Relaxed point defects in Sn2GeSi (I-42d)

Each is one defect in a periodic cell, named by the atoms that it adds and removes. Nearby atoms may have rearranged, and its site needn't be the most stable one. Unless it was free, the lattice is the bulk crystal's, which may come from another functional.

One Sn vacancy (Ge16Si16Sn31), relaxed in r2SCAN:
63
Lattice="-12.1425 0 0 0 -12.1425 0 18.2137 18.2137 12.1343" pbc="T T T"
Ge -6.079 -6.093 0.014
Si -3.013 -3.026 0.017
Si -9.208 -9.238 0.135
Si -2.934 -9.079 0.126
Ge -0.029 -6.173 0.127
Ge 0.135 0.111 0.135
Sn -7.661 -7.62 1.523
Sn -4.501 -4.57 1.523
Sn 1.554 -4.551 1.516
Sn -7.636 -1.498 1.513
Sn -1.518 -1.477 1.519
Sn -4.518 1.519 1.518
Ge 1.506 1.589 1.658
Sn -1.361 -7.785 1.899
Si 2.963 0.088 2.93
Si 3.01 -6.08 3.037
Ge -6.072 -3.032 3.04
Ge -0.004 -3.03 3.045
Si -3.022 0.026 3.037
Ge -6.07 3.046 3.046
Si -3.016 -6.09 3.072
Sn -1.418 1.703 4.283
Sn 1.304 4.489 4.281
Sn 1.508 -1.419 4.514
Sn 4.503 1.497 4.521
Sn -1.528 -4.571 4.582
Sn 4.528 -4.585 4.566
Sn -4.55 -1.458 4.565
Sn -4.567 4.604 4.586
Si -0.047 0.116 5.961
Ge -3.001 3.013 6.026
Ge 2.928 3.09 5.963
Si 0.022 6.037 6.021
Ge 3.01 -2.997 6.055
Si 6.042 0.025 6.057
Si 6.044 6.081 6.093
Ge 9.104 9.136 6.095
Sn 1.471 1.535 7.544
Sn 7.559 1.517 7.586
Sn 4.532 4.546 7.572
Sn 10.656 4.56 7.559
Sn 1.485 7.584 7.579
Sn 7.541 7.605 7.602
Sn 4.587 10.63 7.593
Sn 10.675 10.691 7.567
Si 6.052 3.032 9.12
Si 12.139 3.043 9.094
Ge 3.05 6.095 9.136
Ge 9.105 6.079 9.101
Si 6.064 9.119 9.13
Si 12.152 9.132 9.116
Ge 9.088 12.128 9.138
Ge 3.026 12.156 9.102
Sn 13.665 4.513 10.62
Sn 7.58 4.552 10.636
Sn 10.596 7.641 10.635
Sn 10.632 13.695 10.62
Sn 4.599 7.627 10.699
Sn 7.591 10.544 10.702
Sn 13.719 10.581 10.67
Sn 4.564 13.644 10.669
Ge 12.139 6.079 12.124
Si 9.104 15.186 12.128

One interstitial H atom (Ge8HSi8Sn16), relaxed in r2SCAN with the lattice free:
33
Lattice="6.0595 6.0623 -0.0039 6.0919 -6.0946 -0.0013 -18.222 0.051 -12.1477" pbc="T T T"
Ge -12.103 -6.015 -12.137
Si -9.059 -2.968 -12.123
Sn -13.649 -1.427 -10.66
Sn -10.597 1.54 -10.695
Sn -10.552 -4.494 -10.622
Sn -7.575 -1.454 -10.593
Ge -5.977 -3.007 -9.146
Si -9.09 0.105 -9.139
Si -2.945 0.081 -9.131
Ge -6.012 3.156 -9.131
Sn -4.42 -1.462 -7.654
Sn -7.596 1.649 -7.655
Sn -1.479 1.579 -7.573
Sn -4.483 4.655 -7.568
H -7.341 -1.262 -7.409
Si -6.468 -0.375 -6.517
Si 0.036 0.041 -6.096
Ge -2.96 -2.952 -6.044
Ge -3.117 2.984 -5.996
Sn -4.762 1.374 -4.64
Sn 1.514 1.557 -4.584
Sn -1.418 -1.448 -4.514
Sn -1.54 4.53 -4.468
Si 0.072 -3.026 -3.065
Ge -3.032 0.08 -3.067
Ge 3.046 0.051 -3.021
Si 0.041 3.054 -3.024
Sn 4.598 -4.509 -1.51
Sn 7.67 -1.551 -1.536
Sn 1.547 -1.529 -1.51
Sn 4.576 1.617 -1.531
Ge 6.094 0.002 -0.087
Si 3.075 -3.017 -0.002

One interstitial Li atom (Ge16LiSi16Sn32), relaxed in r2SCAN with the lattice free:
65
Lattice="-12.1855 0 -0.0009 0 -12.1847 0 18.2791 18.277 12.1802" pbc="T T T"
Ge -6.085 -6.098 -0.001
Si -3.043 -3.056 0
Sn -7.645 -7.619 1.515
Sn -1.579 -7.595 1.493
Sn -4.528 -4.577 1.52
Sn 1.566 -4.577 1.52
Sn -7.626 -1.549 1.5
Sn -1.558 -1.533 1.517
Sn -4.528 1.514 1.52
Sn 1.565 1.512 1.48
Si -3.046 -6.095 3.05
Si 3.061 -6.094 3.035
Ge -6.083 -3.058 3.048
Ge -0.006 -3.062 3.032
Si -3.048 -0.017 3.035
Si 3.071 -0.026 3.026
Ge -6.08 3.049 3.031
Ge -0.021 3.064 3.014
Sn -1.518 -4.614 4.566
Sn 4.576 -4.614 4.565
Sn -4.564 -1.497 4.565
Sn 1.529 -1.535 4.566
Sn -1.556 1.48 4.567
Li 1.529 1.542 4.566
Sn 4.614 1.48 4.565
Sn -4.564 4.598 4.565
Sn 1.529 4.634 4.566
Si -0.012 -0.026 6.106
Si 6.106 -0.017 6.097
Ge 9.138 3.049 6.101
Ge 3.079 3.064 6.117
Si -0.002 6.091 6.097
Si 6.104 6.09 6.082
Ge -3.044 9.127 6.083
Ge 3.064 9.123 6.1
Sn 7.586 1.514 7.612
Sn 4.637 4.589 7.638
Sn 10.703 4.565 7.616
Sn 1.492 7.608 7.612
Sn 7.586 7.607 7.611
Sn 10.684 10.635 7.631
Sn 4.616 10.651 7.615
Sn 1.494 1.512 7.652
Si 6.102 3.031 9.138
Si 12.182 3.048 9.143
Ge 3.044 6.089 9.141
Ge 9.143 6.087 9.133
Si 6.102 9.128 9.131
Si 12.198 9.128 9.137
Ge 3.063 12.165 9.145
Ge 9.143 12.185 9.139
Sn 7.625 4.524 10.651
Sn 13.716 4.523 10.661
Sn 4.578 7.647 10.651
Sn 10.668 7.643 10.651
Sn 7.622 10.615 10.65
Sn 13.712 10.616 10.661
Sn 4.574 13.739 10.66
Sn 10.67 13.736 10.661
Ge 12.195 6.092 12.172
Si 9.155 9.14 12.169
Si 15.235 9.123 12.174
Ge 6.108 12.181 12.17
Si 9.14 15.221 12.174
Ge 6.089 18.257 12.166

One interstitial F atom (FGe16Si16Sn32), relaxed in r2SCAN with the lattice free:
65
Lattice="-12.1381 0.0049 0 0.0049 -12.1426 0 18.1998 18.2064 12.1631" pbc="T T T"
Ge -6.073 -12.093 0
Ge -0.009 -12.067 0.007
Si -9.092 -9.073 0
Si -3.054 -9.074 0
Ge -6.073 -6.054 0
Ge 0.001 -6.086 0.007
Si -9.065 -3.008 0.008
Si -3.086 -2.997 0.008
Sn -1.559 -7.576 1.525
Sn -7.634 -7.548 1.532
Sn -4.541 -4.525 1.526
Sn 1.514 -4.493 1.49
Sn -7.611 -1.48 1.526
Sn -1.527 -1.517 1.49
Sn -4.517 1.543 1.532
Sn 1.546 1.567 1.525
Si -3.033 -6.034 3.039
Si 3.01 -6.024 3.031
Si -3.023 0.014 3.031
Si 3.02 0.025 3.039
Ge -6.078 3.069 3.035
Ge -6.076 -3.002 3.055
Ge -0.007 -3.005 3.071
Ge -0.009 3.066 3.056
Sn -1.521 -4.555 4.582
Sn 4.538 -4.563 4.562
Sn 1.508 -1.455 4.582
Sn -4.551 -1.447 4.562
Sn -1.528 1.505 4.563
Sn 4.541 1.51 4.558
Sn -4.559 4.622 4.558
Sn 1.51 4.627 4.563
Ge 3.035 -3.006 6.094
Ge 9.09 -3.009 6.094
Si -0.007 0.036 6.094
Si 6.055 0.017 6.074
Ge -3.031 3.074 6.075
Ge 3.013 3.058 6.075
Si -0.011 6.097 6.094
Si 6.065 6.111 6.074
Sn 1.49 1.532 7.621
Sn 7.548 1.541 7.575
Sn 4.572 4.587 7.575
Sn 10.63 4.596 7.621
Sn 1.473 7.618 7.612
Sn 7.555 7.599 7.62
Sn 4.561 10.671 7.62
Sn 10.642 10.652 7.612
Si 6.06 3.064 9.06
Si 12.129 3.061 9.106
Ge 3.031 6.096 9.129
Si 6.058 9.135 9.106
Si 12.127 9.133 9.13
Ge 9.084 12.174 9.129
Ge 9.051 6.056 9.173
Ge 3.065 12.214 9.173
Sn 13.625 4.545 10.643
Sn 10.599 7.641 10.631
Sn 4.541 7.674 10.644
Sn 7.575 10.596 10.644
Sn 13.654 10.624 10.631
Sn 10.628 13.72 10.643
Sn 7.502 4.471 10.718
Sn 4.613 13.799 10.718
F 6.055 15.206 12.119

One interstitial Zn atom (Ge16Si16Sn32Zn), relaxed in r2SCAN with the lattice free:
65
Lattice="-12.1833 0 0.0096 0 -12.1836 0 18.2653 18.2755 12.167" pbc="T T T"
Ge -6.083 -12.168 0.006
Si -9.13 -9.12 0.012
Si -3.047 -9.12 0.009
Ge -6.087 -6.077 0.007
Sn -7.639 -7.602 1.531
Sn -1.557 -7.592 1.514
Sn -4.531 -4.551 1.524
Sn 1.602 -4.594 1.489
Sn -7.644 -1.504 1.519
Sn -1.548 -1.507 1.464
Sn -4.532 1.542 1.528
Sn 1.564 1.544 1.521
Si -3.054 -6.084 3.041
Si 3.063 -6.088 3.045
Ge 0.03 -3.05 3.017
Ge -6.107 -3.044 3.041
Si 3.07 0.031 3.031
Ge -6.086 3.062 3.048
Ge 0.02 3.093 3.032
Si -3.023 0 3.067
Sn -1.521 -4.622 4.571
Sn 4.57 -4.599 4.567
Sn -4.623 -1.472 4.579
Zn -1.521 -1.513 4.571
Sn 1.58 -1.472 4.564
Sn 4.57 1.521 4.567
Sn -1.521 1.579 4.571
Sn -4.581 4.628 4.572
Sn 1.538 4.628 4.571
Si -0.02 0 6.076
Si 6.071 0.031 6.102
Ge 3.043 3.062 6.095
Ge 9.121 3.093 6.102
Si 0.012 6.099 6.102
Si 6.078 6.096 6.089
Ge 3.064 9.14 6.102
Ge 9.111 9.133 6.117
Sn 1.49 1.542 7.615
Sn 7.577 1.544 7.612
Sn 4.597 4.582 7.612
Sn 10.698 4.592 7.619
Sn 1.488 7.633 7.619
Sn 7.539 7.59 7.644
Sn 4.601 10.68 7.624
Sn 10.689 10.677 7.669
Si 6.087 3.063 9.131
Si 12.188 3.064 9.124
Ge 3.044 6.107 9.136
Ge 9.137 6.1 9.145
Si 6.077 9.148 9.14
Ge 3.04 12.2 9.137
Si 12.192 9.14 9.153
Ge 9.119 12.213 9.157
Sn 13.697 4.554 10.642
Sn 4.569 13.752 10.647
Sn 7.62 4.537 10.653
Sn 4.553 7.675 10.659
Sn 10.654 7.66 10.663
Sn 7.603 10.629 10.657
Sn 13.709 10.646 10.658
Sn 10.67 13.767 10.651
Si 15.214 15.232 12.147
Ge 6.104 6.121 12.153
Ge 6.086 12.191 12.165
Si 9.145 15.24 12.17

One interstitial O atom (Ge16OSi16Sn32), relaxed in r2SCAN with the lattice free:
65
Lattice="-12.1672 0.0303 -0.0319 0.0303 -12.179 0.0368 -18.2644 18.2772 12.074" pbc="T T T"
Si -9.092 -3.015 -0.015
Sn -4.596 1.551 1.412
Sn -7.608 -7.576 1.515
Sn -13.668 -7.532 1.477
Sn -10.58 -4.522 1.514
Sn -4.484 -4.54 1.516
Sn -13.69 -1.466 1.475
Sn -7.607 -1.526 1.536
Sn -10.579 1.536 1.479
Si -15.295 0.055 2.869
Ge -12.1 3.145 2.939
Si -15.164 -6.027 3.009
Si -9.087 -6.049 3.034
Ge -12.132 -2.985 3.024
Si -9.094 0.019 3.025
Ge -6.083 3.081 2.998
Ge -6.025 -3.027 3.061
Sn -13.996 1.843 4.199
Sn -13.638 -4.558 4.542
Sn -16.661 -1.427 4.539
Sn -7.57 1.509 4.536
Sn -10.605 4.638 4.542
Sn -16.784 4.73 4.481
Sn -7.568 -4.575 4.561
Sn -10.571 -1.486 4.566
O -13.261 0.561 5.528
Si -18.213 0.046 6.028
Ge -21.26 3.085 6.03
Ge -15.291 3.209 6.017
Si -12.142 6.129 6.03
Si -18.275 6.169 6.024
Ge -21.264 9.174 6.017
Ge -15.132 -2.993 6.075
Si -12.03 -0.169 6.258
Sn -16.69 1.532 7.537
Sn -19.684 4.586 7.545
Sn -13.609 4.588 7.54
Sn -22.799 7.631 7.542
Sn -16.74 7.65 7.522
Sn -19.699 10.69 7.529
Sn -22.758 1.54 7.586
Sn -13.566 10.527 7.69
Si -24.293 3.077 9.038
Ge -15.196 6.1 9.04
Ge -15.157 12.178 9.038
Si -18.184 3.055 9.057
Ge -21.243 6.105 9.058
Si -18.217 9.165 9.052
Ge -21.241 12.206 9.066
Si -24.27 9.063 9.152
Sn -25.833 13.776 10.54
Sn -16.679 4.539 10.589
Sn -22.781 4.559 10.568
Sn -25.866 7.627 10.591
Sn -19.734 7.677 10.572
Sn -22.771 10.651 10.581
Sn -16.699 10.651 10.569
Sn -19.733 13.776 10.562
Ge -30.381 12.256 12.041
Ge -24.382 18.252 12.034
Ge -18.208 6.111 12.087
Si -27.356 9.18 12.07
Si -21.253 9.165 12.092
Ge -24.31 12.22 12.071
Si -21.276 15.26 12.061
